Relaxed surfaces of AgCuGa2Te2Se2 (C2)

Miller indices refer to the conventional cell with roughly a = 8.6 Å, b = 11.8 Å, c = 6.0 Å, beta = 134.6°. A slab's termination, or an adsorbate's site, needn't be the most stable one. Unless it was free, the lattice is the bulk crystal's, which may come from another functional.

A (110) slab (3 Ag, 3 Cu, 6 Ga, 6 Se and 6 Te atoms), relaxed in r2SCAN+rVV10 with the first 10 atoms held:
24
Lattice="5.9106 0 0 2.9215 6.5138 0 0 0 29.5267" pbc="T T F"
Cu 2.888 0.429 11.666
Se 4.255 2.263 12.53
Ga 2.854 4.177 13.103
Te 4.33 6.253 13.634
Ga 5.809 1.737 14.371
Se 7.363 3.546 14.999
Ag 5.775 5.464 15.819
Te 4.299 1.191 16.429
Cu 2.82 3.199 16.996
Se 4.188 5.033 17.861
Se 7.297 6.243 7.345
Te 4.328 3.669 7.945
Ga 3.255 1.421 8.475
Ga 2.899 5.551 9.052
Se 1.39 0.944 9.854
Ag 5.509 2.906 10.286
Te 7.279 4.912 11.086
Ga 5.802 0.438 18.417
Te 1.315 2.559 18.986
Ga 5.628 4.524 19.8
Se 7.189 6.413 20.234
Ag 3.227 2.356 20.872
Cu 2.851 5.135 21.28
Te 4.809 4.07 22.218

A (001) slab (6 Ag, 6 Cu, 12 Ga, 12 Se and 12 Te atoms), relaxed in r2SCAN+rVV10 with the first 24 atoms held:
48
Lattice="8.38 0 0 0 11.56 0 0 0 27.1108" pbc="T T F"
Se 0.02 4.371 11.293
Se 4.21 10.151 11.293
Cu 2.129 3.142 11.437
Ga 6.319 3.055 11.437
Ga 2.129 8.835 11.437
Cu 6.319 8.922 11.437
Se 4.239 4.371 11.581
Se 0.049 10.151 11.581
Te 2.122 1.622 13.493
Te 6.312 7.402 13.493
Ga 0.069 0.025 13.555
Te 6.395 1.622 13.618
Ag 0.069 5.694 13.555
Ga 4.259 5.805 13.555
Te 2.205 7.402 13.618
Ag 4.259 11.474 13.555
Se 4.278 4.371 15.53
Se 0.088 10.151 15.53
Ga 2.198 3.055 15.674
Cu 6.388 3.142 15.674
Ga 6.388 8.835 15.674
Cu 2.198 8.922 15.674
Se 0.118 4.371 15.818
Se 4.308 10.151 15.818
Se 4.081 10.482 6.998
Se 0.004 4.669 7.391
Cu 2.873 8.89 7.975
Ga 0.151 2.924 8.87
Te 6.554 8.018 8.988
Te 2.682 2.059 9.108
Ga 3.641 11.144 9.138
Te 6.334 1.544 9.319
Ga 8.137 6.074 9.308
Te 2.208 7.123 9.496
Ag 0.524 0.58 10.046
Ag 4.862 6.318 10.058
Ag 7.846 0.538 17.053
Ag 3.804 6.36 17.064
Te 2.119 1.343 17.615
Ga 4.571 0.294 17.802
Te 6.374 7.324 17.792
Ga 0.687 5.364 17.973
Te 1.646 7.839 18.003
Te 6.153 2.238 18.123
Ga 4.176 8.704 18.241
Cu 1.454 3.11 19.135
Se 4.324 10.449 19.72
Se 0.247 4.702 20.113

A (110) slab (3 Ag, 3 Cu, 6 Ga, 6 Se and 6 Te atoms), relaxed in r2SCAN+rVV10 with the first 10 atoms held:
24
Lattice="5.9106 0 0 2.9215 6.5138 0 0 0 29.5702" pbc="T T F"
Se 1.52 0.776 11.71
Ag 5.843 2.694 12.53
Te 7.288 4.935 13.14
Cu 2.888 0.429 13.707
Se 4.255 2.263 14.572
Ga 2.854 4.177 15.145
Te 4.33 6.253 15.676
Ga 5.809 1.737 16.412
Se 7.363 3.546 17.04
Ag 5.775 5.464 17.861
Te 1.926 2.249 7.393
Ag 5.782 0.828 8.04
Cu 6.318 3.678 8.797
Se 7.156 5.916 9.338
Ga 2.778 1.394 9.697
Te 4.358 3.41 10.349
Ga 2.922 5.48 11.103
Te 4.336 1.196 18.466
Cu 2.656 3.041 19.101
Se 4.044 4.946 19.775
Ga 5.806 0.473 20.493
Ga 6.094 4.603 20.929
Te 1.461 2.406 21.283
Se 7.077 6.363 22.108

A (20-1) slab (3 Ag, 3 Cu, 6 Ga, 6 Se and 6 Te atoms), relaxed in r2SCAN+rVV10 with the first 8 atoms held:
24
Lattice="7.1669 0 0 -2.156 6.8349 0 0 0 24.9264" pbc="T T F"
Se 2.264 0.704 11.414
Ag 2.534 3.312 11.402
Se 4.94 4.354 11.389
Ga 4.951 6.795 11.402
Ga 3.39 0.015 13.497
Te 5.836 0.927 13.456
Cu 5.826 3.484 13.497
Te 1.1 4.243 13.537
Se 2.664 0.911 6.953
Se 4.897 4.122 7.322
Ga 2.817 3.043 7.794
Ag -1.641 6.67 7.759
Cu 3.233 0.322 9.205
Te 1.249 4.491 9.207
Te 5.783 0.885 9.365
Ga 6.008 3.484 9.359
Se 2.283 0.893 15.489
Se 4.729 4.239 15.513
Ga 2.45 3.343 15.608
Ag 6.795 0.141 15.953
Cu 1.588 6.691 17.026
Ga 6.133 3.037 17.062
Te 1.204 4.243 17.73
Te 5.622 0.906 18.303

A (11-1) slab (3 Ag, 3 Cu, 6 Ga, 6 Se and 6 Te atoms), relaxed in r2SCAN+rVV10 with the first 10 atoms held:
24
Lattice="6.0074 0 0 -2.9704 6.4916 0 0 0 29.5766" pbc="T T F"
Te 1.479 5.713 11.852
Cu 0.033 3.694 12.462
Se 1.631 1.969 13.137
Ag 0 0.076 13.932
Te -1.412 4.382 14.456
Ga 3.004 2.426 15.133
Se 4.377 0.54 15.931
Ga 0 5.124 16.512
Te 1.412 3.023 17.114
Cu -0.033 1.004 17.725
Se 2.106 4.492 7.705
Cu 0.364 5.797 8.265
Ag 0.285 3.167 8.954
Te 1.512 0.638 9.169
Ga 3.028 5.065 9.827
Se 4.43 3.216 10.699
Ga 3.006 1.296 11.228
Se -1.425 5.755 18.403
Ag 2.898 3.911 19.272
Te 4.46 1.667 19.664
Ga -0.082 6.14 20.439
Ga 0.389 2.231 21.219
Se 1.339 4.385 21.322
Te 1.508 0.376 22.496

A (12-1) slab (5 Ag, 5 Cu, 10 Ga, 10 Se and 10 Te atoms), relaxed in r2SCAN+rVV10 with the first 8 atoms held:
40
Lattice="6.0074 0 0 0.1332 16.5335 0 0 0 22.9059" pbc="T T F"
Cu 0.1 8.183 11.332
Te 1.625 2.046 11.375
Se 1.697 6.333 11.423
Te 1.545 10.291 11.396
Ga 0.167 16.51 11.394
Ga 0.133 12.475 11.495
Ag 0.067 4.285 11.574
Se 1.54 14.468 11.551
Te 1.582 14.589 6.655
Te 1.721 6.172 7.172
Se 1.972 10.526 7.229
Se 1.599 2.023 7.311
Cu 0.811 12.493 7.825
Ag 0.531 8.547 7.914
Ga 0.558 16.516 7.855
Ga 0.552 4.045 7.992
Ag 2.676 14.453 9.156
Cu 3.07 1.87 9.269
Ga 3.142 10.398 9.257
Te 4.725 12.51 9.296
Te 4.429 4.068 9.378
Ga 3.108 6.382 9.393
Se 4.744 16.525 9.389
Se 4.52 8.324 9.482
Te 4.559 8.267 13.374
Ga 3.091 6.063 13.453
Se 4.756 12.522 13.51
Te 4.621 16.433 13.535
Se 4.429 4.071 13.572
Cu 2.799 14.608 13.596
Ga 2.984 2.054 13.657
Ag 2.948 10.545 13.763
Cu 0.414 4.013 14.782
Ga 0.488 8.246 15.006
Ga 0.596 12.297 14.981
Ag 0.936 16.351 15.042
Se 1.668 2.204 15.576
Te 1.642 6.065 15.644
Se 1.385 10.221 15.92
Te 2.055 14.069 15.963

A (120) slab (5 Ag, 5 Cu, 10 Ga, 10 Se and 10 Te atoms), relaxed in r2SCAN+rVV10 with the first 8 atoms held:
40
Lattice="5.9106 0 0 -0.1354 16.6725 0 0 0 22.9732" pbc="T T F"
Cu -0.034 4.343 11.365
Te 1.409 10.49 11.368
Ga -0.102 12.619 11.427
Se 1.452 14.533 11.444
Te 1.445 2.259 11.469
Ga -0.068 8.353 11.528
Se 1.334 6.357 11.598
Ag -0.135 16.613 11.608
Te 1.314 6.15 6.818
Se 1.74 10.222 7.095
Te 1.582 14.635 7.061
Se 1.597 2.215 7.449
Cu 0.652 0.087 7.839
Ga 0.527 8.422 7.839
Ag 0.426 12.303 7.875
Ga 0.347 4.137 8.075
Cu 2.815 10.598 9.217
Ag 2.615 6.258 9.273
Ga 2.774 14.488 9.3
Te 4.367 16.629 9.27
Ga 3.046 2.074 9.41
Te 4.362 8.446 9.361
Se 4.371 4.187 9.481
Se 4.277 12.548 9.483
Te 4.436 4.365 13.509
Se 4.407 8.424 13.486
Te 4.26 12.631 13.537
Cu 2.707 14.681 13.523
Se 4.17 0.07 13.568
Ga 2.966 2.253 13.592
Ga 2.847 6.502 13.623
Ag 2.526 10.37 13.901
Ga 0.335 0.083 14.681
Cu 0.313 8.636 15.02
Ga 0.313 12.474 15.173
Ag 0.596 4.416 15.279
Se 1.519 1.972 15.508
Te 1.406 14.754 15.762
Te 1.748 6.741 15.905
Se 1.15 10.56 16.107
